Relaxed structures: amorphous SiO2/HfO2 with an oxide layer of 50% Al and 50% Tb

Each slab has the added oxide between SiO2 below and HfO2 above. Learned potentials melted, quenched and relaxed it. DFT then relaxed only its middle, for up to 12 steps.

A slab (Al4Hf24O108Si24Tb4), relaxed in r2SCAN:
164
Lattice="10.5 0 0 0 10.5 0 0 0 29" pbc="T T F"
O 6.786 10.088 5.264
O 1.712 0.873 5.393
O 9.535 0.22 5.47
O 4.285 0.281 5.457
O 4.627 8.132 5.524
O 7.779 2.079 5.824
O 3.583 2.873 5.816
O 4.343 5.45 5.771
O 2.183 6.984 5.839
Si 5.308 9.598 5.875
Si 8.001 0.454 6.002
Si 3.167 1.306 6.025
O 9.868 6.897 6.149
Si 0.483 0.132 6.204
Si 3.774 6.914 6.235
O 8.024 4.979 6.415
O 0.832 9.074 6.478
Si 4.42 4.039 6.599
Si 0.841 7.464 6.627
Si 7.532 3.424 6.747
O 5.934 3.531 6.806
Si 8.569 6.41 7.038
O 7.524 7.674 7.28
O 5.565 9.463 7.472
O 7.997 10.326 7.531
O 3.092 1.121 7.63
O 0.487 0.898 7.651
O 3.866 6.94 7.88
Si 7.041 9.083 8.034
O 8.294 2.97 8.099
O 3.903 4.361 8.113
O 1.005 6.893 8.151
O 9.058 6.115 8.548
Si 1.804 0.98 8.596
Si 3.947 5.738 8.986
O 1.646 2.481 9.246
Si 10.46 6.359 9.275
O 7.1 8.962 9.608
Si 8.269 2.553 9.687
O 0.306 4.843 9.67
O 1.975 10.457 9.814
O 5.33 5.766 9.857
O 7.649 1.076 10.032
O 2.726 5.801 10.03
Si 0.761 3.4 10.186
O 9.819 2.627 10.483
O 10.245 7.346 10.538
O 7.514 3.597 10.596
Si 7.544 10.09 10.689
O 9.084 9.765 11.072
O 3.753 9.252 11.282
Si 2.345 10.06 11.374
O 1.666 3.84 11.489
Si 2.624 5.181 11.527
Si 5.439 5.859 11.486
Si 10.064 8.58 11.61
O 6.393 9.919 11.837
O 5.417 7.421 11.85
O 1.044 9.189 11.865
O 4.148 4.972 12.033
Si 5.07 8.954 12.203
O 6.697 5.33 12.345
O 2.607 0.749 12.408
Tb 8.579 3.721 12.431
O 1.962 6.341 12.428
O 9.244 8.086 12.922
O 4.752 9.056 13.772
Al 3.217 1.39 13.897
O 6.859 3.296 13.878
O 10.052 2.628 13.975
O 2.451 2.938 14
O 8.598 5.428 14.004
Si 1.678 6.252 14.02
O 0.747 4.909 14.12
Al 6.828 5.086 14.083
Al 9.499 6.948 14.187
O 4.961 1.379 14.285
Si 0.981 3.348 14.4
O 0.671 7.352 14.557
O 3.039 6.122 14.833
Si 6.273 2.115 14.88
O 7.687 1.226 15.068
O 2.565 0.513 15.362
O 5.963 5.584 15.455
Tb 8.265 9.522 15.734
O 8.721 7.266 15.775
Tb 4.21 9.469 15.762
Hf 9.327 2.192 16.016
O 0.812 3.116 16.01
O 10.078 0.228 16.117
O 5.865 2.776 16.309
O 8.322 3.941 16.332
Hf 4.21 5.743 16.339
Al 8.867 5.634 16.545
O 6.206 10.014 16.465
O 4.478 7.555 16.93
Hf 1.442 0.594 17.001
O 10.278 5.288 17.564
O 2.675 5.227 17.717
O 2.505 9.556 17.66
O 8.008 1.853 17.82
O 2.539 2.111 17.87
O 10.475 2.099 17.861
Hf 6.781 3.727 17.876
O 7.779 5.732 17.964
O 8.03 9.192 17.952
Hf 1.145 3.856 18.053
O 5.211 5.052 18.219
Hf 6.58 0.386 18.289
Tb 6.385 7.49 18.281
O 5.503 2.101 18.859
O 5.15 9.72 18.93
O 10.224 7.331 19.384
Hf 3.403 8.913 19.438
O 10.299 0.157 19.484
Hf 9.275 1.949 19.518
Hf 3.642 1.981 19.514
Hf 9.224 5.631 19.497
Hf 3.635 5.687 19.518
Hf 9.23 8.993 19.596
O 10.414 3.841 19.702
O 4.804 7.294 19.69
O 7.771 3.718 19.78
O 2.705 3.764 19.931
O 2.729 0.279 20.041
O 7.731 0.335 20.002
O 2.36 7.203 19.964
O 7.755 7.299 20.044
O 3.681 2.019 21.637
O 8.932 2.015 21.634
O 3.682 5.518 21.636
O 8.931 5.514 21.634
O 3.681 9.016 21.636
O 8.93 9.014 21.635
O 1.153 2.015 21.833
O 6.404 2.014 21.831
O 1.153 5.517 21.831
O 6.402 5.515 21.829
O 1.153 9.017 21.832
O 6.402 9.015 21.83
Hf 2.265 0.266 22.12
Hf 7.515 0.265 22.116
Hf 2.266 3.768 22.12
Hf 7.516 3.765 22.116
Hf 2.267 7.267 22.119
Hf 7.515 7.266 22.117
Hf 4.93 2.015 23.222
Hf 10.178 2.014 23.22
Hf 4.929 5.514 23.22
Hf 10.178 5.514 23.22
Hf 4.929 9.014 23.221
Hf 10.18 9.014 23.221
O 0.824 0.264 23.644
O 3.632 0.268 23.595
O 6.074 0.265 23.643
O 8.881 0.268 23.592
O 0.822 3.765 23.642
O 3.632 3.772 23.596
O 6.074 3.764 23.642
O 8.882 3.767 23.593
O 0.824 7.265 23.644
O 3.632 7.268 23.595
O 6.075 7.264 23.64
O 8.882 7.266 23.592

A slab (Al4Hf24O108Si24Tb4), relaxed in r2SCAN:
164
Lattice="10.5 0 0 0 10.5 0 0 0 29" pbc="T T F"
O 10.209 9.089 5.407
O 7.659 10.104 5.397
O 9.969 1.146 5.494
O 5.818 1.536 5.511
O 5.078 9.391 5.471
O 4.571 6.675 5.588
O 2.568 8.235 5.607
O 1.618 2.688 5.757
Si 9.177 10.267 5.927
Si 6.171 0 5.973
O 4.926 4.071 5.958
O 2.42 5.132 5.998
O 7.561 3.459 6.146
Si 4.148 8.184 6.061
Si 1.2 8.951 6.121
O 1.77 10.483 6.133
Si 0.911 1.338 6.263
Si 6.017 2.934 6.351
Si 4.015 5.354 6.376
Si 1.333 4.062 6.592
O 10.188 4.301 6.598
Si 8.727 3.839 7.236
O 0.701 8.116 7.425
O 6.209 0.022 7.603
O 9.097 10.41 7.567
O 4.386 8.223 7.684
O 0.667 1.459 7.863
O 5.759 2.565 7.922
O 4.184 5.686 7.985
O 1.819 3.884 8.113
O 8.077 5.046 8.097
O 8.884 2.545 8.209
Si 9.695 1.157 8.453
Si 5.887 1.155 8.712
Si 4.749 7.035 8.744
O 1.887 6.464 8.943
O 6.361 6.863 8.954
Si 0.97 7.788 8.96
Si 1.619 4.909 9.318
Si 7.147 5.502 9.438
O 4.513 0.994 9.632
O 0.03 4.784 9.654
O 1.482 9.15 9.663
O 7.116 1.133 9.796
O 10.039 0.611 9.926
O 10.206 7.388 9.919
O 4.069 7.277 10.147
O 5.991 4.684 10.17
Si 0.788 10.311 10.549
O 8.281 5.799 10.626
Si 9.865 5.936 10.596
O 2.43 4.562 10.7
O 2.062 0.725 10.92
Si 3.726 0.634 11.012
Si 7.466 0.724 11.329
O 8.054 9.683 11.306
O 4.102 9.622 11.398
Si 4.165 8.037 11.594
Tb 4.752 5.188 11.947
O 0.335 5.706 11.954
O 0.164 9.758 11.984
O 8.64 1.634 12.068
Si 1.447 4.42 12.064
O 5.528 7.423 12.214
O 6.202 0.73 12.299
O 3.79 1.621 12.316
O 0.856 2.992 12.277
O 2.905 7.376 12.306
Si 9.084 9.336 12.495
O 5.896 3.566 12.727
O 9.197 7.851 13.017
Al 5.332 1.973 13.146
O 2.625 4.742 13.198
Tb 1.095 7.823 13.301
Tb 1.675 1.3 13.485
Si 8.737 1.413 13.7
O 8.703 10.26 13.794
O 8.069 5.477 14.146
Tb 6.686 7.368 14.108
O 2.074 9.688 14.085
O 5.377 5.608 14.28
O 7.593 2.219 14.424
O 10.098 1.772 14.552
Hf 6.67 4.04 14.616
O 0.662 4.961 14.748
O 5.029 2.373 14.822
Si 2.176 4.389 14.791
O 2.298 2.763 14.964
Al 9.521 5.431 15.131
O 4.668 8.045 15.185
O 1.734 7.38 15.253
Hf 3.026 8.956 15.793
O 3.238 4.867 15.891
O 9.616 7.025 16.024
Al 9.806 2.489 16.2
O 9.085 4.118 16.174
O 3.401 0.358 16.295
O 6.717 6.876 16.329
Hf 3.873 2.181 16.434
Hf 4.763 6.172 16.421
O 6.251 4.323 16.563
Al 0.777 7.37 16.686
O 8.396 2.014 17.187
O 0.718 2.276 17.172
O 1.036 9.01 17.268
O 7.32 9.305 17.263
O 3.32 7.46 17.352
Hf 8.208 7.563 17.4
O 5.658 1.795 17.543
O 0.995 6.014 17.791
Hf 7.762 3.928 17.893
Hf 7.53 0.501 18.14
O 4.489 5.468 18.339
O 8.248 5.804 18.429
O 3.258 2.617 18.463
O 9.264 0.026 18.914
Hf 2.783 6.215 18.898
O 9.613 7.764 18.943
Hf 1.102 2.589 19.012
O 9.716 3.799 18.985
Hf 0.393 9.458 19.154
Hf 5.142 2.446 19.333
Hf 10.175 5.732 19.328
O 6.598 3.795 19.53
O 1.415 0.703 19.689
O 1.626 4.522 19.717
O 6.446 0.862 19.766
O 1.674 7.716 19.781
O 0.189 2.469 21.37
O 5.439 2.471 21.374
O 0.194 5.972 21.372
O 5.442 5.969 21.373
O 0.192 9.473 21.373
O 5.442 9.472 21.374
O 2.717 2.471 21.572
O 7.968 2.47 21.569
O 2.721 5.969 21.57
O 7.97 5.97 21.567
O 2.72 9.471 21.57
O 7.969 9.47 21.577
Hf 1.606 0.719 21.855
Hf 6.857 0.72 21.859
Hf 1.607 4.22 21.857
Hf 6.856 4.22 21.856
Hf 1.608 7.72 21.856
Hf 6.858 7.72 21.858
Hf 4.192 2.47 22.961
Hf 9.443 2.469 22.957
Hf 4.194 5.968 22.96
Hf 9.443 5.969 22.958
Hf 4.194 9.47 22.959
Hf 9.446 9.469 22.961
O 0.242 0.721 23.33
O 5.49 0.722 23.332
O 0.239 4.219 23.327
O 5.489 4.219 23.33
O 0.241 7.721 23.329
O 5.491 7.718 23.331
O 3.049 0.72 23.383
O 8.3 0.722 23.385
O 3.047 4.22 23.385
O 8.298 4.22 23.38
O 3.05 7.721 23.382
O 8.3 7.717 23.384

A slab (Al4Hf24O108Si24Tb4), relaxed in r2SCAN:
164
Lattice="10.5 0 0 0 10.5 0 0 0 29" pbc="T T F"
O 7.376 3.233 5.044
O 6.539 0.26 5.453
Si 7.037 1.801 5.83
O 9.09 5.178 5.945
O 6.461 5.6 5.999
Si 7.638 4.477 6.085
O 8.537 1.467 6.357
O 10.352 9.984 6.414
O 4.227 7.091 6.458
O 6.605 8.215 6.517
O 0.634 2.072 6.638
O 5.668 2.308 6.569
O 10.481 7.232 6.673
Si 6.073 9.755 6.669
Si 5.798 6.813 6.828
O 4.453 9.65 6.806
Si 9.944 0.983 6.944
O 2.06 8.692 6.94
O 3.15 3.108 7.035
O 0.946 4.693 7.046
Si 10.15 5.696 7.07
Si 0.469 8.68 7.19
Si 3.575 8.362 7.276
Si 1.544 3.213 7.376
O 7.687 3.846 7.583
Si 4.573 2.698 7.695
O 6.627 10.364 8.085
O 5.784 6.479 8.435
O 9.738 0.863 8.545
O 5.279 3.87 8.61
O 9.519 5.755 8.563
O 4.537 1.378 8.651
O 0.088 8.867 8.772
O 3.736 7.984 8.865
O 1.504 2.949 8.963
Si 6.876 3.673 8.968
Si 5.978 0.838 9.217
O 7.002 2.111 9.322
Si 10.449 10.275 9.524
Si 4.714 6.917 9.602
O 1.441 0.394 9.764
O 7.652 4.56 10.057
Si 8.899 5.632 10.081
Si 1.304 1.962 10.169
O 4.03 5.707 10.393
O 5.618 7.809 10.622
O 8.144 6.958 10.701
O 6.018 0.39 10.784
O 10.357 2.198 10.866
O 9.718 10.216 10.964
O 10.068 5.278 11.139
O 2.478 2.186 11.285
Si 6.765 7.172 11.537
Si 9.655 1.077 11.893
Si 6.484 1.333 12.093
O 8.149 1.607 12.117
O 5.639 2.706 12.143
Tb 4.377 4.459 12.088
O 6.156 5.843 12.306
Al 0.227 5.513 12.693
Si 2.106 1.608 12.762
O 6.969 8.146 12.839
O 1.911 5.94 12.884
O 0.447 1.272 13.032
O 2.87 0.226 13.124
O 6.294 0.409 13.422
O 9.039 9.836 13.43
O 1.098 8.701 13.455
O 2.332 2.859 13.713
O 9.643 6.69 13.722
O 3.542 8.13 13.674
Al 7.37 9.618 13.728
Al 9.976 8.509 13.942
Si 2.475 9.386 13.942
O 10.281 4.332 14.048
Si 2.811 6.674 14.004
O 4.084 5.673 14.291
Tb 6.185 6.685 14.387
O 7.695 4.994 14.771
Si 9.259 5.41 14.804
Hf 0.738 2.491 15.078
O 7.404 8.749 15.374
O 2.05 6.912 15.458
O 2.308 9.631 15.545
O 10.177 0.975 15.725
O 9.987 8.543 15.833
O 2.272 2.247 16.255
O 9.714 5.83 16.263
Al 1.282 8.381 16.267
O 5.868 6.154 16.416
Tb 6.466 3.753 16.49
Si 8.492 8.71 16.596
O 10.316 3.235 16.711
O 5.03 2.035 17.041
Tb 3.478 5.969 17.024
O 7.726 2.029 17.27
Hf 9.767 1.384 17.612
O 8.487 10.03 17.627
Hf 3.111 1.245 17.688
O 8.098 7.632 17.751
Hf 10.034 4.751 17.935
O 1.432 5.468 17.933
O 4.945 4.612 17.964
O 7.823 4.772 18.03
O 1.478 8.181 17.964
O 1.128 0.513 18.056
O 4.662 10.196 18.074
Hf 6.29 0.981 18.212
O 4.517 7.324 18.312
Hf 6.402 6.476 18.386
O 3.103 2.586 19.074
O 9.53 2.943 19.064
O 6.156 2.597 19.525
Hf 1.304 6.63 19.583
Hf 4.455 8.888 19.646
Hf 8.361 9.029 19.648
Hf 1.172 9.629 19.558
Hf 4.353 3.883 19.697
O 6.503 8.029 19.736
Hf 7.814 3.654 19.755
O 10.188 8.09 19.784
O 10.054 5.471 19.923
O 2.987 0.021 20.011
O 6.752 0.053 19.956
O 9.815 0.104 19.981
O 6.412 5.241 20.094
O 3.006 5.372 20.074
O 2.668 8.045 20.117
O 1.205 4.133 21.712
O 4.699 4.134 21.711
O 8.202 4.138 21.706
O 1.199 9.384 21.709
O 4.708 9.386 21.707
O 8.198 9.386 21.709
O 1.201 1.409 21.909
O 4.704 1.409 21.902
O 8.202 1.414 21.893
O 1.204 6.659 21.904
O 4.702 6.661 21.9
O 8.201 6.662 21.902
Hf 2.951 0.297 22.192
Hf 6.454 0.294 22.191
Hf 9.949 0.297 22.192
Hf 2.953 5.544 22.196
Hf 6.451 5.546 22.191
Hf 9.951 5.548 22.192
Hf 1.202 2.882 23.296
Hf 4.704 2.879 23.293
Hf 8.202 2.881 23.288
Hf 1.202 8.131 23.292
Hf 4.703 8.13 23.291
Hf 8.201 8.131 23.293
O 2.953 1.731 23.719
O 6.456 1.73 23.716
O 9.947 1.733 23.719
O 2.951 4.172 23.67
O 6.45 4.171 23.662
O 9.95 4.174 23.663
O 2.953 6.983 23.72
O 6.45 6.98 23.719
O 9.951 6.982 23.718
O 2.952 9.424 23.661
O 6.451 9.423 23.667
O 9.947 9.424 23.664

A slab (Al4Hf24O108Si24Tb4), relaxed in r2SCAN:
164
Lattice="10.5 0 0 0 10.5 0 0 0 29" pbc="T T F"
O 6.931 1.698 5.218
O 6.355 4.455 5.447
O 7.755 9.486 5.442
O 8.863 3.273 5.567
O 6.727 7.056 5.717
O 9.401 7.14 5.805
Si 7.271 3.165 5.862
Si 6.895 0.259 6.019
O 5.298 10.439 6.022
O 0.881 2.665 6.055
O 4.234 6.1 6.132
Si 8.002 7.991 6.104
Si 5.842 5.8 6.263
O 1.516 6.285 6.271
O 3.029 1.208 6.64
Si 10.006 3.238 6.704
O 3.01 3.944 6.662
Si 10.464 6.344 6.811
Si 2.876 5.554 6.856
Si 2.219 2.569 6.974
O 10.113 4.796 7.15
Si 4.367 0.51 7.225
O 7.133 3.147 7.475
O 7.339 0.576 7.578
O 8.03 8.326 7.688
O 6.109 5.636 7.85
O 9.803 2.257 8.023
O 5.075 1.674 8.128
O 10.271 7.116 8.235
O 4.183 9.731 8.187
Si 6.678 1.872 8.345
O 2.779 5.827 8.455
O 1.797 2.549 8.554
Si 8.895 7.682 8.893
Si 0.379 2.058 9.23
Si 6.188 6.455 9.236
O 5.542 7.932 9.309
O 0.137 0.476 9.54
O 7.778 6.642 9.589
Si 4.761 9.299 9.654
O 7.078 2.105 9.857
Si 3.356 5.544 9.973
O 9.486 8.648 10.019
O 5.07 5.599 10.162
O 5.739 10.419 10.291
O 0.319 2.925 10.557
Si 9.776 10.119 10.611
O 2.908 4.225 10.758
O 8.254 0.09 10.944
Si 6.886 0.869 10.883
O 2.806 6.752 10.881
O 3.705 9.121 10.877
Al 1.556 3.484 11.618
Si 3.337 7.893 11.899
O 0.026 10.217 12.015
O 7.271 4.238 12.088
O 6.446 1.607 12.277
O 8.979 2.142 12.618
Tb 5.452 5.258 12.649
O 2.318 2.235 12.755
Si 7.537 2.833 12.801
O 9.974 7.108 12.84
O 2.041 8.331 12.782
O 4.515 7.364 12.858
O 0.817 4.122 13.134
O 7.692 8.663 13.399
Hf 9.84 0.677 13.625
Tb 4.295 1.382 13.599
Si 0.817 7.765 13.619
O 4.822 3.542 13.713
Si 9.018 7.915 13.88
Si 1.499 2.94 14.045
O 5.549 10.005 14.126
O 10.294 8.979 14.284
O 7.353 3.059 14.396
Si 7.054 9.748 14.541
O 8.176 0.376 14.644
O 0.439 1.885 14.688
O 6.309 5.65 14.727
O 1.139 6.759 14.796
O 2.917 0.274 14.905
O 2.419 3.545 15.201
Tb 8.716 4.751 15.163
O 8.77 7.09 15.249
Tb 5.059 7.663 15.362
Hf 5.733 3.845 15.55
O 3.69 6.069 15.528
O 4.662 1.863 15.872
O 7.046 8.874 15.946
Hf 1.958 5.378 15.974
Si 3.69 0.515 16.275
O 10.465 4.326 16.338
O 7.503 3.846 16.685
Al 8.465 8.203 16.723
O 4.4 9.634 16.826
O 5.083 4.499 17.426
O 9.574 9.433 17.363
O 2.817 1.198 17.55
O 1.666 6.534 17.68
O 5.223 7.279 17.71
O 9.123 6.959 17.791
O 9.028 2.017 17.922
Hf 0.283 3.101 17.921
O 2.18 3.98 17.857
O 5.838 2.009 18.132
O 2.261 9.028 18.15
Hf 3.972 2.98 18.233
Al 7.423 2.909 18.261
Hf 0.449 8.205 18.275
Al 3.99 8.459 18.317
Hf 5.516 5.816 19.106
O 7.414 9.848 19.067
Hf 9.118 0.365 19.199
O 0.006 4.479 19.246
O 7.34 4.478 19.167
Hf 2.24 0.229 19.377
Hf 5.833 0.447 19.415
Hf 2.111 5.536 19.373
Hf 8.85 5.799 19.406
O 0.692 1.73 19.473
O 4.196 9.759 19.519
O 3.918 4.499 19.64
O 0.328 9.738 19.61
O 3.692 7.036 19.672
O 7.235 6.933 19.835
O 3.801 1.76 19.853
O 7.518 1.795 19.87
O 0.361 6.96 19.86
O 2.121 0.612 21.456
O 5.623 0.613 21.455
O 9.119 0.607 21.452
O 2.115 5.861 21.453
O 5.622 5.863 21.45
O 9.124 5.856 21.451
O 2.122 3.137 21.644
O 5.621 3.139 21.641
O 9.121 3.132 21.647
O 2.121 8.387 21.645
O 5.621 8.389 21.642
O 9.123 8.384 21.644
Hf 0.371 2.019 21.936
Hf 3.871 2.022 21.936
Hf 7.37 2.019 21.937
Hf 0.37 7.267 21.937
Hf 3.869 7.273 21.934
Hf 7.37 7.271 21.932
Hf 2.12 4.605 23.035
Hf 5.621 4.606 23.032
Hf 9.121 4.604 23.036
Hf 2.121 9.854 23.037
Hf 5.622 9.855 23.035
Hf 9.121 9.853 23.035
O 0.369 0.644 23.407
O 3.871 0.647 23.407
O 7.371 0.646 23.411
O 0.368 5.895 23.412
O 3.869 5.897 23.403
O 7.37 5.898 23.403
O 0.372 3.454 23.462
O 3.872 3.456 23.462
O 7.368 3.457 23.462
O 0.371 8.703 23.463
O 3.872 8.705 23.463
O 7.37 8.705 23.459

A slab (Al4Hf24O108Si24Tb4), relaxed in r2SCAN:
164
Lattice="10.5 0 0 0 10.5 0 0 0 29" pbc="T T F"
O 0.493 5.216 5.244
O 2.573 7.153 5.432
O 10.473 7.84 5.687
O 10.097 2.412 5.848
Si 1.056 6.641 5.87
O 5.292 7.533 5.952
O 3.752 9.564 5.984
O 7.954 8.522 6.097
Si 0.107 3.94 6.236
O 7.368 5.939 6.312
Si 3.743 7.962 6.284
O 5.491 1.182 6.45
Si 6.806 7.455 6.567
Si 9.496 8.738 6.639
O 10.063 10.273 6.574
O 2.925 1.389 6.723
Si 4.159 0.345 6.876
O 1.523 3.655 6.94
O 8.011 1.134 6.984
Si 9.605 1.288 6.956
O 6.892 3.44 7.104
O 9.396 4.462 7.174
Si 7.82 4.749 7.337
Si 6.64 1.864 7.381
O 1.114 6.364 7.462
Si 2.595 2.684 7.614
O 3.295 7.754 7.848
O 3.906 3.559 7.933
O 6.683 7.696 8.179
O 9.544 8.254 8.2
O 10.08 1.79 8.45
O 5.128 5.672 8.401
O 4.412 10.347 8.412
Si 2.109 6.927 8.594
O 6.284 1.548 8.947
O 7.615 5.301 8.855
O 2.072 2.208 9.05
Si 4.027 4.717 9.054
Si 6.416 6.373 9.063
O 2.725 5.652 9.248
Si 10.104 7.722 9.607
O 1.283 7.906 9.633
Si 5.235 0.56 9.652
Si 0.668 1.677 9.679
O 9.953 6.194 10.076
O 1.379 0.378 10.502
O 4.043 1.18 10.495
O 4.002 4.114 10.59
O 6.159 6.636 10.592
O 10.402 2.438 10.818
O 9.64 8.765 10.773
O 6.25 10.498 10.771
O 1.419 4.657 11.168
Si 2.745 0.944 11.384
Si 0.034 5.441 11.448
O 7.965 2.183 11.524
Si 2.789 3.951 11.726
Si 7.029 0.901 11.922
O 2.384 2.384 11.934
Si 9.387 2.811 12.028
O 9.382 4.451 11.984
Tb 1.338 8.807 11.993
Si 6.259 7.004 12.194
Si 8.722 8.858 12.175
O 7.82 7.579 12.302
O 0.42 6.66 12.441
O 5.22 8.199 12.422
O 8.081 10.28 12.397
O 2.902 10.277 12.463
O 6.079 1.378 13.095
O 3.09 4.405 13.222
O 6.117 5.759 13.158
O 9.938 8.982 13.252
O 9.95 2.303 13.441
O 2.276 7.942 13.743
Tb 4.237 9.045 14.048
Al 1.037 6.781 14.141
Al 6.468 1.451 14.804
Al 2.329 4.123 14.796
O 0.953 5.215 14.853
Si 9.721 9.033 14.969
Tb 5.807 5.312 15.223
O 10.349 7.552 15.201
O 5.575 10.469 15.238
O 0.089 10.332 15.271
Hf 10.185 1.821 15.393
O 5.429 7.772 15.423
O 8.161 1.329 15.476
O 8.217 9.011 15.497
O 6.234 3.013 15.603
O 1.745 2.666 15.678
O 3.572 4.892 15.778
O 7.688 5.845 16.276
O 9.349 3.41 16.423
Hf 6.417 9.108 16.44
Tb 9.925 5.769 16.56
Hf 7.636 2.571 17.147
O 1.672 7.017 17.163
O 0.394 1.22 17.512
Hf 3.067 5.672 17.523
O 6.649 0.802 17.674
O 5.093 6.064 17.695
Hf 1.99 2.446 17.812
O 0.971 4.397 17.825
O 4.823 9.217 17.844
Al 7.108 5.842 17.95
O 6.641 4.091 18.031
O 7.088 7.709 18.203
O 9.957 7.759 18.182
O 3.478 1.254 18.286
O 3.401 3.956 18.591
O 8.747 5.55 18.786
Hf 5.205 0.566 18.995
O 8.921 2.49 18.994
Hf 1.304 7.735 19.007
O 3.246 7.045 19.2
Hf 5.106 7.744 19.206
Hf 10.089 0.791 19.318
Hf 5.185 4.185 19.387
Hf 10.134 4.2 19.358
O 8.699 9.877 19.408
Hf 8.613 7.989 19.522
O 5.83 2.393 19.849
O 0.952 2.476 19.778
O 0.966 9.597 19.79
O 0.768 6.007 19.904
O 6.185 5.982 19.888
O 6.015 9.433 19.967
O 4.842 0.754 21.482
O 10.093 0.751 21.478
O 4.842 4.258 21.485
O 10.094 4.253 21.474
O 4.841 7.754 21.485
O 10.091 7.752 21.475
O 2.122 0.751 21.682
O 7.372 0.75 21.669
O 2.123 4.249 21.679
O 7.372 4.25 21.67
O 7.369 7.748 21.677
O 2.122 7.752 21.68
Hf 1.009 2.5 21.964
Hf 6.257 2.5 21.96
Hf 1.01 6 21.96
Hf 6.255 5.998 21.968
Hf 1.008 9.5 21.963
Hf 6.257 9.5 21.962
Hf 8.843 0.748 23.061
Hf 3.596 0.75 23.07
Hf 8.845 4.248 23.059
Hf 3.595 4.25 23.071
Hf 8.846 7.747 23.061
Hf 3.595 7.751 23.072
O 4.892 2.504 23.436
O 10.14 2.503 23.434
O 4.892 6.001 23.446
O 10.141 5.998 23.431
O 4.894 9.503 23.441
O 10.141 9.497 23.435
O 2.45 2.501 23.496
O 7.699 2.498 23.483
O 2.449 6.001 23.491
O 7.7 5.996 23.489
O 2.451 9.501 23.495
O 7.7 9.501 23.484

A slab (Al4Hf24O108Si24Tb4), relaxed in r2SCAN:
164
Lattice="10.5 0 0 0 10.5 0 0 0 29" pbc="T T F"
O 1.396 0.926 5.327
O 4.021 1.155 5.369
O 2.792 8.955 5.374
O 6.609 2.054 5.523
O 0.823 3.657 5.633
Si 2.76 0.124 5.788
O 9.337 1.757 5.775
O 4.261 6.503 5.824
O 4.731 3.863 5.898
Si 0.438 2.083 6.018
Si 5.057 2.26 6.056
O 1.676 6.366 6.222
Si 2.963 7.455 6.205
O 9.622 5.495 6.434
Si 7.914 2.068 6.528
Si 0.707 5.04 6.571
Si 5.08 5.308 6.623
O 6.716 5.609 6.635
O 8.079 3.522 7.232
Si 8.201 5.135 7.204
O 2.84 0.066 7.407
O 0.707 1.94 7.6
O 7.493 1.018 7.719
O 5.08 1.998 7.668
O 3.342 8.028 7.682
O 5.368 9.921 7.982
O 1.086 4.467 8.084
O 4.499 5.243 8.152
Si 3.788 9.513 8.175
Si 6.01 0.874 8.398
O 8.447 5.785 8.661
Si 0.792 3.009 8.803
O 9.046 8.556 9.472
O 9.88 3.023 9.579
O 3.371 9.477 9.745
Si 4.703 5.185 9.752
Si 8.79 6.954 9.761
O 1.936 2.708 9.901
O 6.269 0.7 9.953
O 5.739 3.978 10.151
O 9.174 0.602 10.28
O 5.106 6.669 10.323
O 0.803 9.571 10.391
O 3.361 4.796 10.474
O 10.123 6.461 10.461
Si 9.701 9.614 10.562
Si 9.271 2.154 10.807
O 7.563 7.035 10.809
Si 2.239 8.951 10.78
O 2.072 7.332 10.883
O 7.756 2.696 10.989
Si 2.353 3.717 11.13
Si 6.1 7.486 11.292
Si 6.286 3.099 11.397
Si 0.902 6.322 11.413
O 5.765 9.096 11.397
Si 6.135 0.22 11.479
O 1.144 4.739 11.489
O 5.432 1.711 11.919
O 9.309 9.22 12.12
O 10.024 2.304 12.185
O 2.742 9.523 12.202
O 2.879 2.973 12.414
O 7.289 0.228 12.595
O 6.202 3.986 12.75
O 6.119 6.858 12.824
O 0.536 6.766 12.925
Si 8.416 9.825 13.349
Al 7.067 5.32 13.445
O 8.788 5.389 13.477
Si 2.5 10.123 13.662
Tb 4.367 2.553 13.927
O 1.2 0.535 13.96
Si 10.176 5.964 14.066
Tb 0.028 2.43 14.236
O 7.701 8.611 14.247
O 3.734 0.482 14.266
O 9.102 0.176 14.536
Al 6.287 7.561 14.483
O 0.597 4.759 14.677
O 2.287 8.937 14.804
O 4.045 4.504 15.026
O 6.58 5.868 15.061
O 10.064 7.188 15.173
O 6.164 2.727 15.386
O 1.97 2.644 15.537
O 5.173 8.341 15.46
Al 1.15 7.84 15.57
O 9.207 2.938 16.101
Hf 2.269 4.538 16.069
O 2.359 6.669 16.061
Tb 2.058 0.543 16.161
Tb 8.808 9.196 16.26
Al 7.55 2.283 16.397
Hf 5.588 4.553 16.392
O 0.531 9 16.794
Hf 3.892 7.945 16.852
O 7.838 0.695 17.186
O 3.466 9.934 17.328
O 4.959 6.242 17.413
O 7.182 3.662 17.508
O 3.826 3.94 17.462
O 0.827 4.71 17.696
O 8.5 6.019 17.766
Hf 9.2 4.126 17.887
O 0.992 0.662 18.049
O 8.386 8.924 18.42
O 4.993 1.64 18.581
O 2.259 7.491 18.559
O 4.728 8.389 18.675
Hf 1.07 9.139 18.822
O 9.387 2.386 19.077
Hf 4.452 10.326 19.135
Hf 8.123 0.307 19.151
Hf 4.229 3.288 19.289
Hf 1.177 5.938 19.333
Hf 8.466 7.004 19.432
Hf 4.923 6.508 19.482
O 10.436 7.626 19.531
Hf 0.7 1.699 19.655
O 2.452 2.533 19.686
O 5.759 4.638 19.795
O 9.781 5.068 19.839
O 2.967 5.144 19.904
O 6.6 7.267 19.9
O 2.608 10.018 19.938
O 6.384 10.236 19.912
O 10.014 10.321 19.927
O 1.053 0.917 21.546
O 4.562 0.917 21.548
O 8.052 0.917 21.548
O 1.057 6.168 21.545
O 4.561 6.166 21.547
O 8.055 6.168 21.547
O 1.057 3.637 21.735
O 4.559 3.636 21.737
O 8.061 3.637 21.738
O 1.053 8.888 21.749
O 4.556 8.887 21.746
O 8.051 8.886 21.747
Hf 2.808 4.751 22.023
Hf 6.309 4.754 22.023
Hf 9.808 4.752 22.025
Hf 2.804 9.999 22.03
Hf 6.304 10.004 22.035
Hf 9.801 10 22.032
Hf 1.055 2.164 23.129
Hf 4.557 2.165 23.13
Hf 8.057 2.166 23.132
Hf 1.053 7.411 23.135
Hf 4.555 7.412 23.135
Hf 8.051 7.412 23.136
O 2.805 0.865 23.502
O 6.305 0.869 23.511
O 9.802 0.866 23.505
O 2.806 3.307 23.548
O 6.307 3.312 23.55
O 2.804 6.112 23.501
O 6.306 6.114 23.505
O 9.805 6.114 23.503
O 9.809 3.31 23.554
O 2.804 8.555 23.558
O 6.302 8.559 23.564
O 9.801 8.556 23.559
